Relaxed surfaces of V3Te (Pm-3n)

Miller indices refer to the conventional cell with roughly a = 4.9 Å. A slab's termination, or an adsorbate's site, needn't be the most stable one. Unless it was free, the lattice is the bulk crystal's, which may come from another functional.

A (110) slab (6 Te and 18 V atoms), relaxed in RPBE with the first 8 atoms held:
24
Lattice="4.9445 0 0 0 6.9926 0 0 0 24.1749" pbc="T T F"
Te 2.472 0 10.776
Te 0 3.496 10.776
V 2.472 4.37 11.65
V 0 6.119 11.65
V 1.236 1.748 12.524
V 3.708 1.748 12.524
V 0 4.37 13.399
V 2.472 6.119 13.399
Te 2.472 3.55 7.197
Te 0 6.939 7.197
V 2.472 0.854 8.225
V 0 2.643 8.225
V 1.236 5.244 9.098
V 3.708 5.244 9.098
V 0 0.918 9.832
V 2.472 2.578 9.832
Te 0 0.026 14.22
Te 2.472 3.47 14.22
V 2.472 0.915 15.398
V 0 2.581 15.398
V 1.236 5.244 15.896
V 3.708 5.244 15.896
V 0 0.724 16.771
V 2.472 2.772 16.771

A (110) slab with N added as an adsorbate (1 N, 12 Te and 36 V atoms), relaxed in RPBE with the first 32 atoms held:
49
Lattice="4.9445 6.9926 0 -4.9445 6.9926 0 0 0 24.1749" pbc="T T F"
Te -2.472 3.55 5.947
Te 2.472 3.55 5.947
Te 0 6.939 5.947
Te 0 13.932 5.947
V 0 2.643 6.975
V -2.472 7.846 6.975
V 2.472 7.846 6.975
V 0 9.635 6.975
V -3.708 5.244 7.848
V -1.236 5.244 7.848
V 1.236 5.244 7.848
V 3.708 5.244 7.848
V 0 0.918 8.582
V 0 7.911 8.582
V -2.472 9.571 8.582
V 2.472 9.571 8.582
Te 0 3.496 9.526
Te -2.472 6.993 9.526
Te 2.472 6.993 9.526
Te 0 10.489 9.526
V -2.472 4.37 10.4
V 2.472 4.37 10.4
V 0 6.119 10.4
V 0 13.111 10.4
V -1.236 1.748 11.274
V 1.236 1.748 11.274
V -1.236 8.741 11.274
V 1.236 8.741 11.274
V 0 4.37 12.149
V -2.472 6.119 12.149
V 2.472 6.119 12.149
V 0 11.363 12.149
Te 0.001 0.044 13.017
Te -0.03 7.044 13.034
Te -2.444 10.445 12.971
Te 2.476 10.481 12.964
V 2.457 7.905 14.007
V 0.025 2.599 14.112
V -2.504 7.929 14.057
V 0.047 9.623 14.158
V 1.243 5.19 14.597
V -1.173 12.191 14.65
V -1.224 5.187 14.673
V -3.636 5.305 14.666
V -2.849 9.862 15.523
V 4.222 7.586 15.638
V 2.215 9.98 15.55
V 0.703 7.51 15.65
N 2.45 8.166 16.107

A (110) slab with N added as an adsorbate (1 N, 12 Te and 36 V atoms), relaxed in RPBE with the first 32 atoms held:
49
Lattice="4.9445 6.9926 0 -4.9445 6.9926 0 0 0 24.1749" pbc="T T F"
Te -2.472 3.55 5.947
Te 2.472 3.55 5.947
Te 0 6.939 5.947
Te 0 13.932 5.947
V 0 2.643 6.975
V -2.472 7.846 6.975
V 2.472 7.846 6.975
V 0 9.635 6.975
V -3.708 5.244 7.848
V -1.236 5.244 7.848
V 1.236 5.244 7.848
V 3.708 5.244 7.848
V 0 0.918 8.582
V 0 7.911 8.582
V -2.472 9.571 8.582
V 2.472 9.571 8.582
Te 0 3.496 9.526
Te -2.472 6.993 9.526
Te 2.472 6.993 9.526
Te 0 10.489 9.526
V -2.472 4.37 10.4
V 2.472 4.37 10.4
V 0 6.119 10.4
V 0 13.111 10.4
V -1.236 1.748 11.274
V 1.236 1.748 11.274
V -1.236 8.741 11.274
V 1.236 8.741 11.274
V 0 4.37 12.149
V -2.472 6.119 12.149
V 2.472 6.119 12.149
V 0 11.363 12.149
Te -0.001 0.017 12.981
Te -0.001 7.023 12.961
Te -2.46 10.475 12.978
Te 2.461 10.475 12.98
V 0.001 2.669 14.059
V -2.484 7.893 14.116
V 2.481 7.893 14.119
V -0.001 9.561 14.073
V 1.178 5.234 14.646
V -1.178 5.234 14.651
V -3.665 5.185 14.795
V 3.667 5.185 14.793
V 0.015 7.718 15.51
V -2.631 9.695 15.518
V 2.628 9.692 15.523
V 0.002 0.632 15.566
N -0.001 12.862 16.033

A (110) slab with N added as an adsorbate (1 N, 12 Te and 36 V atoms), relaxed in RPBE with the first 32 atoms held:
49
Lattice="4.9445 6.9926 0 -4.9445 6.9926 0 0 0 24.1749" pbc="T T F"
Te -2.472 3.55 5.947
Te 2.472 3.55 5.947
Te 0 6.939 5.947
Te 0 13.932 5.947
V 0 2.643 6.975
V -2.472 7.846 6.975
V 2.472 7.846 6.975
V 0 9.635 6.975
V -3.708 5.244 7.848
V -1.236 5.244 7.848
V 1.236 5.244 7.848
V 3.708 5.244 7.848
V 0 0.918 8.582
V 0 7.911 8.582
V -2.472 9.571 8.582
V 2.472 9.571 8.582
Te 0 3.496 9.526
Te -2.472 6.993 9.526
Te 2.472 6.993 9.526
Te 0 10.489 9.526
V -2.472 4.37 10.4
V 2.472 4.37 10.4
V 0 6.119 10.4
V 0 13.111 10.4
V -1.236 1.748 11.274
V 1.236 1.748 11.274
V -1.236 8.741 11.274
V 1.236 8.741 11.274
V 0 4.37 12.149
V -2.472 6.119 12.149
V 2.472 6.119 12.149
V 0 11.363 12.149
Te -0.028 0.049 13.046
Te -2.475 10.479 12.958
Te 2.46 10.466 12.957
Te 0.034 7.048 13.075
V -2.472 7.917 13.93
V 2.495 7.963 14.03
V -0.003 2.635 14.103
V -0.021 9.655 14.1
V -3.675 5.263 14.64
V -1.305 5.233 14.66
V 1.329 5.229 14.702
V 3.61 5.255 14.692
V 2.772 9.799 15.5
N -2.475 6.548 15.605
V -2.443 9.937 15.566
V -3.997 7.771 15.743
V -0.981 7.784 15.777

A (110) slab (12 Te and 36 V atoms), relaxed in RPBE with the first 32 atoms held:
48
Lattice="4.9445 6.9926 0 -4.9445 6.9926 0 0 0 24.1749" pbc="T T F"
Te -2.472 3.55 5.947
Te 2.472 3.55 5.947
Te 0 6.939 5.947
Te 0 13.932 5.947
V 0 2.643 6.975
V -2.472 7.846 6.975
V 2.472 7.846 6.975
V 0 9.635 6.975
V -3.708 5.244 7.848
V -1.236 5.244 7.848
V 1.236 5.244 7.848
V 3.708 5.244 7.848
V 0 0.918 8.582
V 0 7.911 8.582
V -2.472 9.571 8.582
V 2.472 9.571 8.582
Te 0 3.496 9.526
Te -2.472 6.993 9.526
Te 2.472 6.993 9.526
Te 0 10.489 9.526
V -2.472 4.37 10.4
V 2.472 4.37 10.4
V 0 6.119 10.4
V 0 13.111 10.4
V -1.236 1.748 11.274
V 1.236 1.748 11.274
V -1.236 8.741 11.274
V 1.236 8.741 11.274
V 0 4.37 12.149
V -2.472 6.119 12.149
V 2.472 6.119 12.149
V 0 11.363 12.149
Te 0 0.025 12.971
Te 0 7.018 12.973
Te -2.472 10.465 12.973
Te 2.473 10.462 12.971
V 0 2.581 14.146
V -2.474 7.914 14.147
V 2.474 7.904 14.148
V 0 9.574 14.149
V -3.705 5.247 14.647
V 3.71 5.247 14.65
V -1.237 5.242 14.652
V 1.235 5.243 14.652
V 0.004 0.728 15.522
V -0.013 7.721 15.522
V -2.478 9.76 15.524
V 2.462 9.757 15.52

A (110) slab with H added as an adsorbate (1 H, 12 Te and 36 V atoms), relaxed in r2SCAN with the first 32 atoms held:
49
Lattice="4.8824 6.9047 0 -4.8824 6.9047 0 0 0 24.054" pbc="T T F"
Te -2.441 3.508 5.949
Te 2.441 3.508 5.949
Te 0 6.849 5.949
Te 0 13.754 5.949
V 0 2.607 6.956
V -2.441 7.75 6.956
V 2.441 7.75 6.956
V 0 9.512 6.956
V -3.662 5.179 7.821
V -1.221 5.179 7.821
V 1.221 5.179 7.821
V 3.662 5.179 7.821
V 0 0.909 8.548
V 0 7.814 8.548
V -2.441 9.448 8.548
V 2.441 9.448 8.548
Te 0 3.452 9.482
Te -2.441 6.905 9.482
Te 2.441 6.905 9.482
Te 0 10.357 9.482
V -2.441 4.315 10.345
V 2.441 4.315 10.345
V 0 6.042 10.345
V 0 12.946 10.345
V -1.221 1.726 11.209
V 1.221 1.726 11.209
V -1.221 8.631 11.209
V 1.221 8.631 11.209
V 0 4.315 12.072
V -2.441 6.042 12.072
V 2.441 6.042 12.072
V 0 11.22 12.072
Te 0 0.026 12.89
Te 0 6.931 12.89
Te -2.441 10.329 12.905
Te 2.441 10.332 12.889
V -0.009 2.552 14.011
V -2.441 7.787 13.989
V 2.442 7.805 14.003
V 0.009 9.456 14.011
V -3.648 5.188 14.537
V -1.233 5.188 14.537
V 1.216 5.198 14.554
V 3.667 5.197 14.554
V 0.049 0.783 15.417
V -0.052 7.687 15.416
V -2.441 9.522 15.444
V 2.441 9.595 15.41
H 2.441 4.526 15.807

A (110) slab with H added as an adsorbate (1 H, 12 Te and 36 V atoms), relaxed in r2SCAN with the first 32 atoms held:
49
Lattice="4.8824 6.9047 0 -4.8824 6.9047 0 0 0 24.054" pbc="T T F"
Te -2.441 3.508 5.949
Te 2.441 3.508 5.949
Te 0 6.849 5.949
Te 0 13.754 5.949
V 0 2.607 6.956
V -2.441 7.75 6.956
V 2.441 7.75 6.956
V 0 9.512 6.956
V -3.662 5.179 7.821
V -1.221 5.179 7.821
V 1.221 5.179 7.821
V 3.662 5.179 7.821
V 0 0.909 8.548
V 0 7.814 8.548
V -2.441 9.448 8.548
V 2.441 9.448 8.548
Te 0 3.452 9.482
Te -2.441 6.905 9.482
Te 2.441 6.905 9.482
Te 0 10.357 9.482
V -2.441 4.315 10.345
V 2.441 4.315 10.345
V 0 6.042 10.345
V 0 12.946 10.345
V -1.221 1.726 11.209
V 1.221 1.726 11.209
V -1.221 8.631 11.209
V 1.221 8.631 11.209
V 0 4.315 12.072
V -2.441 6.042 12.072
V 2.441 6.042 12.072
V 0 11.22 12.072
Te -0.014 0.031 12.921
Te 0 6.936 12.884
Te -2.428 10.326 12.919
Te 2.442 10.328 12.886
V 0.002 2.558 13.966
V -2.441 7.798 13.967
V 2.407 7.804 14.016
V 0.035 9.459 14.02
V -3.655 5.174 14.528
V -1.216 5.18 14.52
V 1.212 5.184 14.527
V -1.221 12.08 14.553
V 0.046 7.629 15.412
V -2.703 9.546 15.449
V 2.355 9.628 15.412
V 0.276 0.807 15.452
H -3.652 8.627 16.697

A (110) slab with S added as an adsorbate (1 S, 12 Te and 36 V atoms), relaxed in r2SCAN with the first 32 atoms held:
49
Lattice="4.8824 6.9047 0 -4.8824 6.9047 0 0 0 24.054" pbc="T T F"
Te -2.441 3.508 5.949
Te 2.441 3.508 5.949
Te 0 6.849 5.949
Te 0 13.754 5.949
V 0 2.607 6.956
V -2.441 7.75 6.956
V 2.441 7.75 6.956
V 0 9.512 6.956
V -3.662 5.179 7.821
V -1.221 5.179 7.821
V 1.221 5.179 7.821
V 3.662 5.179 7.821
V 0 0.909 8.548
V 0 7.814 8.548
V -2.441 9.448 8.548
V 2.441 9.448 8.548
Te 0 3.452 9.482
Te -2.441 6.905 9.482
Te 2.441 6.905 9.482
Te 0 10.357 9.482
V -2.441 4.315 10.345
V 2.441 4.315 10.345
V 0 6.042 10.345
V 0 12.946 10.345
V -1.221 1.726 11.209
V 1.221 1.726 11.209
V -1.221 8.631 11.209
V 1.221 8.631 11.209
V 0 4.315 12.072
V -2.441 6.042 12.072
V 2.441 6.042 12.072
V 0 11.22 12.072
Te -4.86 6.928 12.894
Te -0.021 6.928 12.893
Te -2.441 10.341 12.923
Te 2.441 10.348 12.895
V 2.442 7.824 13.798
V -0.006 2.553 14.009
V -2.439 7.802 14.023
V 0.006 9.458 14.006
V -3.624 5.166 14.56
V -1.261 5.167 14.557
V 1.242 5.252 14.582
V 3.639 5.254 14.581
V -0.099 0.736 15.428
V 0.097 7.638 15.428
V -2.446 9.508 15.434
V 2.44 9.477 15.411
S 2.44 6.933 15.993

A (110) slab (12 Te and 36 V atoms), relaxed in HSE06+D4 with the first 32 atoms held:
48
Lattice="4.8824 6.9047 0 -4.8824 6.9047 0 0 0 24.054" pbc="T T F"
Te -2.441 3.508 5.949
Te 2.441 3.508 5.949
Te 0 6.849 5.949
Te 0 13.754 5.949
V 0 2.607 6.956
V -2.441 7.75 6.956
V 2.441 7.75 6.956
V 0 9.512 6.956
V -3.662 5.179 7.821
V -1.221 5.179 7.821
V 1.221 5.179 7.821
V 3.662 5.179 7.821
V 0 0.909 8.548
V 0 7.814 8.548
V -2.441 9.448 8.548
V 2.441 9.448 8.548
Te 0 3.452 9.482
Te -2.441 6.905 9.482
Te 2.441 6.905 9.482
Te 0 10.357 9.482
V -2.441 4.315 10.345
V 2.441 4.315 10.345
V 0 6.042 10.345
V 0 12.946 10.345
V -1.221 1.726 11.209
V 1.221 1.726 11.209
V -1.221 8.631 11.209
V 1.221 8.631 11.209
V 0 4.315 12.072
V -2.441 6.042 12.072
V 2.441 6.042 12.072
V 0 11.22 12.072
Te 0 0.037 12.846
Te 0 6.942 12.846
Te -2.441 10.32 12.846
Te 2.441 10.32 12.846
V 0 2.539 13.94
V -2.441 7.819 13.94
V 2.441 7.819 13.94
V 0 9.443 13.94
V -3.662 5.179 14.428
V -1.221 5.179 14.428
V 1.221 5.179 14.428
V 3.662 5.179 14.428
V 0 0.797 15.348
V 0 7.701 15.348
V -2.441 9.56 15.348
V 2.441 9.56 15.348

A (110) slab with H added as an adsorbate (1 H, 12 Te and 36 V atoms), relaxed in HSE06+D4 with the first 32 atoms held:
49
Lattice="4.8824 6.9047 0 -4.8824 6.9047 0 0 0 24.054" pbc="T T F"
Te -2.441 3.508 5.949
Te 2.441 3.508 5.949
Te 0 6.849 5.949
Te 0 13.754 5.949
V 0 2.607 6.956
V -2.441 7.75 6.956
V 2.441 7.75 6.956
V 0 9.512 6.956
V -3.662 5.179 7.821
V -1.221 5.179 7.821
V 1.221 5.179 7.821
V 3.662 5.179 7.821
V 0 0.909 8.548
V 0 7.814 8.548
V -2.441 9.448 8.548
V 2.441 9.448 8.548
Te 0 3.452 9.482
Te -2.441 6.905 9.482
Te 2.441 6.905 9.482
Te 0 10.357 9.482
V -2.441 4.315 10.345
V 2.441 4.315 10.345
V 0 6.042 10.345
V 0 12.946 10.345
V -1.221 1.726 11.209
V 1.221 1.726 11.209
V -1.221 8.631 11.209
V 1.221 8.631 11.209
V 0 4.315 12.072
V -2.441 6.042 12.072
V 2.441 6.042 12.072
V 0 11.22 12.072
Te 2.441 10.322 12.845
Te 0.003 0.031 12.853
Te -0.003 6.936 12.853
Te -2.441 10.318 12.857
V -0.006 2.534 13.924
V -2.441 7.803 13.921
V 2.441 7.812 13.927
V 0.006 9.439 13.924
V -3.629 5.185 14.441
V -1.254 5.185 14.441
V 1.24 5.198 14.458
V 3.643 5.198 14.458
V 2.441 9.564 15.348
V 0.028 0.832 15.36
V -0.03 7.737 15.36
V -2.441 9.488 15.383
H 2.441 4.546 15.707

A (110) slab with S added as an adsorbate (1 S, 12 Te and 36 V atoms), relaxed in HSE06+D4 with the first 32 atoms held:
49
Lattice="4.8824 6.9047 0 -4.8824 6.9047 0 0 0 24.054" pbc="T T F"
Te -2.441 3.508 5.949
Te 2.441 3.508 5.949
Te 0 6.849 5.949
Te 0 13.754 5.949
V 0 2.607 6.956
V -2.441 7.75 6.956
V 2.441 7.75 6.956
V 0 9.512 6.956
V -3.662 5.179 7.821
V -1.221 5.179 7.821
V 1.221 5.179 7.821
V 3.662 5.179 7.821
V 0 0.909 8.548
V 0 7.814 8.548
V -2.441 9.448 8.548
V 2.441 9.448 8.548
Te 0 3.452 9.482
Te -2.441 6.905 9.482
Te 2.441 6.905 9.482
Te 0 10.357 9.482
V -2.441 4.315 10.345
V 2.441 4.315 10.345
V 0 6.042 10.345
V 0 12.946 10.345
V -1.221 1.726 11.209
V 1.221 1.726 11.209
V -1.221 8.631 11.209
V 1.221 8.631 11.209
V 0 4.315 12.072
V -2.441 6.042 12.072
V 2.441 6.042 12.072
V 0 11.22 12.072
Te -4.86 6.934 12.845
Te -0.022 6.934 12.845
Te -2.441 10.338 12.884
Te 2.441 10.348 12.852
V 2.441 7.845 13.738
V -0.007 2.533 13.93
V -2.442 7.832 13.945
V 0.008 9.438 13.93
V -3.619 5.176 14.467
V -1.264 5.176 14.466
V 1.236 5.262 14.474
V 3.647 5.262 14.474
V -0.098 0.763 15.355
V 0.098 7.669 15.355
V -2.445 9.46 15.379
V 2.441 9.45 15.351
S 2.441 6.873 15.877

A (110) slab (6 Te and 18 V atoms), relaxed in RPBE with the first 12 atoms held:
24
Lattice="4.9445 0 0 0 6.9926 0 0 0 24.1749" pbc="T T F"
Te 2.472 3.55 5.947
Te 0 6.939 5.947
V 2.472 0.854 6.975
V 0 2.643 6.975
V 1.236 5.244 7.848
V 3.708 5.244 7.848
V 0 0.918 8.582
V 2.472 2.578 8.582
Te 2.472 0 9.526
Te 0 3.496 9.526
V 2.472 4.37 10.4
V 0 6.119 10.4
V 1.236 1.748 11.248
V 3.708 1.748 11.248
V 0 4.372 12.176
V 2.472 6.117 12.176
Te 0 0.035 12.968
Te 2.472 3.462 12.968
V 2.472 0.915 14.15
V 0 2.581 14.15
V 1.236 5.244 14.65
V 3.708 5.244 14.65
V 0 0.717 15.522
V 2.472 2.779 15.522

A (110) slab (6 Te and 18 V atoms), relaxed in RPBE with the first 12 atoms held:
24
Lattice="4.9445 0 0 0 6.9926 0 0 0 24.1749" pbc="T T F"
V 0 0.724 6.153
V 2.472 2.772 6.153
V 1.236 5.244 7.029
V 3.708 5.244 7.029
V 2.472 0.915 7.526
V 0 2.581 7.526
Te 0 0.026 8.705
Te 2.472 3.47 8.705
V 0 4.37 9.526
V 2.472 6.119 9.526
V 1.236 1.748 10.4
V 3.708 1.748 10.4
V 2.472 4.404 11.306
V 0 6.085 11.306
Te 2.472 0.027 12.131
Te 0 3.47 12.131
V 0 0.913 13.097
V 2.472 2.584 13.097
V 1.236 5.244 13.814
V 3.708 5.244 13.814
V 2.472 0.851 14.695
V 0 2.645 14.695
Te 2.472 3.556 15.723
Te 0 6.933 15.723

A (110) slab with H added as an adsorbate (1 H, 12 Te and 36 V atoms), relaxed in RPBE with the first 24 atoms held:
49
Lattice="4.9445 6.9926 0 -4.9445 6.9926 0 0 0 24.1749" pbc="T T F"
Te -2.472 3.55 5.947
Te 2.472 3.55 5.947
Te 0 6.939 5.947
Te 0 13.932 5.947
V 0 2.643 6.975
V -2.472 7.846 6.975
V 2.472 7.846 6.975
V 0 9.635 6.975
V -3.708 5.244 7.848
V -1.236 5.244 7.848
V 1.236 5.244 7.848
V 3.708 5.244 7.848
V 0 0.918 8.582
V 0 7.911 8.582
V -2.472 9.571 8.582
V 2.472 9.571 8.582
Te 0 3.496 9.526
Te -2.472 6.993 9.526
Te 2.472 6.993 9.526
Te 0 10.489 9.526
V -2.472 4.37 10.4
V 2.472 4.37 10.4
V 0 6.119 10.4
V 0 13.111 10.4
V -1.239 8.748 11.246
V 1.236 8.741 11.243
V 3.711 8.733 11.246
V 1.236 1.748 11.256
V 0.011 4.381 12.161
V -2.483 6.108 12.161
V 2.471 6.106 12.169
V 0.001 11.376 12.169
Te -0.017 0.04 13.002
Te -0.004 7.032 12.957
Te -2.455 10.449 13.002
Te 2.477 10.449 12.957
V 0 2.596 14.079
V -2.472 7.893 14.079
V 2.435 7.9 14.131
V 0.037 9.581 14.131
V -3.7 5.239 14.635
V -1.236 5.244 14.623
V 1.228 5.25 14.635
V 3.708 5.244 14.66
V 0.073 7.7 15.516
V 2.4 9.782 15.516
V 0.292 0.802 15.568
V -2.764 9.687 15.568
H 1.236 1.748 16.826

A (110) slab with H added as an adsorbate (1 H, 12 Te and 36 V atoms), relaxed in RPBE with the first 24 atoms held:
49
Lattice="4.9445 6.9926 0 -4.9445 6.9926 0 0 0 24.1749" pbc="T T F"
Te -2.472 3.55 5.947
Te 2.472 3.55 5.947
Te 0 6.939 5.947
Te 0 13.932 5.947
V 0 2.643 6.975
V -2.472 7.846 6.975
V 2.472 7.846 6.975
V 0 9.635 6.975
V -3.708 5.244 7.848
V -1.236 5.244 7.848
V 1.236 5.244 7.848
V 3.708 5.244 7.848
V 0 0.918 8.582
V 0 7.911 8.582
V -2.472 9.571 8.582
V 2.472 9.571 8.582
Te 0 3.496 9.526
Te -2.472 6.993 9.526
Te 2.472 6.993 9.526
Te 0 10.489 9.526
V -2.472 4.37 10.4
V 2.472 4.37 10.4
V 0 6.119 10.4
V 0 13.111 10.4
V 1.24 1.754 11.245
V -1.24 8.746 11.245
V 1.239 8.743 11.246
V 3.705 8.743 11.246
V 0.004 4.378 12.175
V -2.472 6.119 12.167
V 2.472 6.12 12.181
V -0.004 11.371 12.175
Te -0.002 0.039 12.964
Te 0.002 7.031 12.964
Te -2.472 10.457 12.986
Te 2.472 10.462 12.964
V -0.012 2.587 14.132
V -2.472 7.889 14.1
V 2.472 7.912 14.123
V 0.012 9.58 14.132
V -3.699 5.262 14.644
V -1.246 5.262 14.644
V 1.228 5.269 14.663
V 3.716 5.269 14.663
V 0.08 0.76 15.523
V -0.08 7.752 15.523
V 2.472 9.759 15.517
V -2.472 9.678 15.555
H 2.472 4.605 15.936

A (110) slab with S added as an adsorbate (1 S, 12 Te and 36 V atoms), relaxed in RPBE with the first 24 atoms held:
49
Lattice="4.9445 6.9926 0 -4.9445 6.9926 0 0 0 24.1749" pbc="T T F"
Te -2.472 3.55 5.947
Te 2.472 3.55 5.947
Te 0 6.939 5.947
Te 0 13.932 5.947
V 0 2.643 6.975
V -2.472 7.846 6.975
V 2.472 7.846 6.975
V 0 9.635 6.975
V -3.708 5.244 7.848
V -1.236 5.244 7.848
V 1.236 5.244 7.848
V 3.708 5.244 7.848
V 0 0.918 8.582
V 0 7.911 8.582
V -2.472 9.571 8.582
V 2.472 9.571 8.582
Te 0 3.496 9.526
Te -2.472 6.993 9.526
Te 2.472 6.993 9.526
Te 0 10.489 9.526
V -2.472 4.37 10.4
V 2.472 4.37 10.4
V 0 6.119 10.4
V 0 13.111 10.4
V 1.242 1.757 11.248
V -1.243 8.75 11.248
V 1.237 8.743 11.25
V -1.237 1.75 11.251
V 2.472 6.114 12.147
V 0 4.388 12.179
V -2.473 6.123 12.162
V -0.004 11.381 12.179
Te 0.021 0.04 12.97
Te -0.021 7.032 12.969
Te -2.474 10.473 13.002
Te 2.471 10.476 12.972
V 2.472 7.926 13.905
V -0.003 2.596 14.12
V -2.47 7.904 14.132
V 0.001 9.59 14.116
V -3.674 5.233 14.663
V -1.272 5.232 14.66
V 1.261 5.326 14.69
V 3.683 5.328 14.69
V -0.108 0.732 15.535
V 0.106 7.725 15.534
V 2.47 9.617 15.515
V -2.477 9.659 15.54
S 2.471 7.028 16.128

A (110) slab with S added as an adsorbate (1 S, 12 Te and 36 V atoms), relaxed in RPBE with the first 24 atoms held:
49
Lattice="4.9445 6.9926 0 -4.9445 6.9926 0 0 0 24.1749" pbc="T T F"
Te -2.472 3.55 5.947
Te 2.472 3.55 5.947
Te 0 6.939 5.947
Te 0 13.932 5.947
V 0 2.643 6.975
V -2.472 7.846 6.975
V 2.472 7.846 6.975
V 0 9.635 6.975
V -3.708 5.244 7.848
V -1.236 5.244 7.848
V 1.236 5.244 7.848
V 3.708 5.244 7.848
V 0 0.918 8.582
V 0 7.911 8.582
V -2.472 9.571 8.582
V 2.472 9.571 8.582
Te 0 3.496 9.526
Te -2.472 6.993 9.526
Te 2.472 6.993 9.526
Te 0 10.489 9.526
V -2.472 4.37 10.4
V 2.472 4.37 10.4
V 0 6.119 10.4
V 0 13.111 10.4
V -3.716 8.727 11.247
V -1.238 8.739 11.219
V 1.226 8.734 11.244
V 3.721 8.716 11.246
V -2.496 6.057 12.116
V 0.013 11.415 12.148
V 0.011 4.365 12.185
V 2.473 6.132 12.178
Te 0.004 7.03 12.984
Te 2.513 10.405 12.969
Te -2.455 10.482 12.95
Te -0.035 0.095 13.116
V -2.437 7.93 13.88
V 0.06 2.701 14.115
V 2.397 7.895 14.059
V 0.018 9.598 14.067
V 1.226 5.23 14.638
V -1.255 5.269 14.626
V 1.237 12.155 14.563
V -1.279 12.16 14.68
V -2.486 9.811 15.544
V 1.94 9.904 15.54
V -0.609 7.627 15.608
V -3.792 7.512 15.745
S -2.178 8.258 17.288

A (110) slab (12 Te and 36 V atoms), relaxed in RPBE with the first 24 atoms held:
48
Lattice="4.9445 6.9926 0 -4.9445 6.9926 0 0 0 24.1749" pbc="T T F"
Te -2.472 3.55 5.947
Te 2.472 3.55 5.947
Te 0 6.939 5.947
Te 0 13.932 5.947
V 0 2.643 6.975
V -2.472 7.846 6.975
V 2.472 7.846 6.975
V 0 9.635 6.975
V -3.708 5.244 7.848
V -1.236 5.244 7.848
V 1.236 5.244 7.848
V 3.708 5.244 7.848
V 0 0.918 8.582
V 0 7.911 8.582
V -2.472 9.571 8.582
V 2.472 9.571 8.582
Te 0 3.496 9.526
Te -2.472 6.993 9.526
Te 2.472 6.993 9.526
Te 0 10.489 9.526
V -2.472 4.37 10.4
V 2.472 4.37 10.4
V 0 6.119 10.4
V 0 13.111 10.4
V 1.235 1.748 11.248
V -1.235 8.741 11.247
V 1.237 8.74 11.247
V 3.708 8.74 11.247
V -0.001 4.373 12.173
V -2.473 6.113 12.173
V 2.472 6.118 12.174
V 0.002 11.366 12.173
Te -0.001 0.034 12.968
Te 0 7.027 12.968
Te -2.472 10.456 12.968
Te 2.473 10.452 12.966
V 0.003 2.583 14.154
V -2.474 7.905 14.153
V 2.471 7.907 14.153
V 0 9.576 14.154
V -3.706 5.244 14.649
V -1.239 5.244 14.649
V 1.235 5.244 14.653
V -1.235 12.237 14.653
V 0.001 0.725 15.522
V -0.005 7.718 15.522
V -2.472 9.76 15.523
V 2.471 9.769 15.522
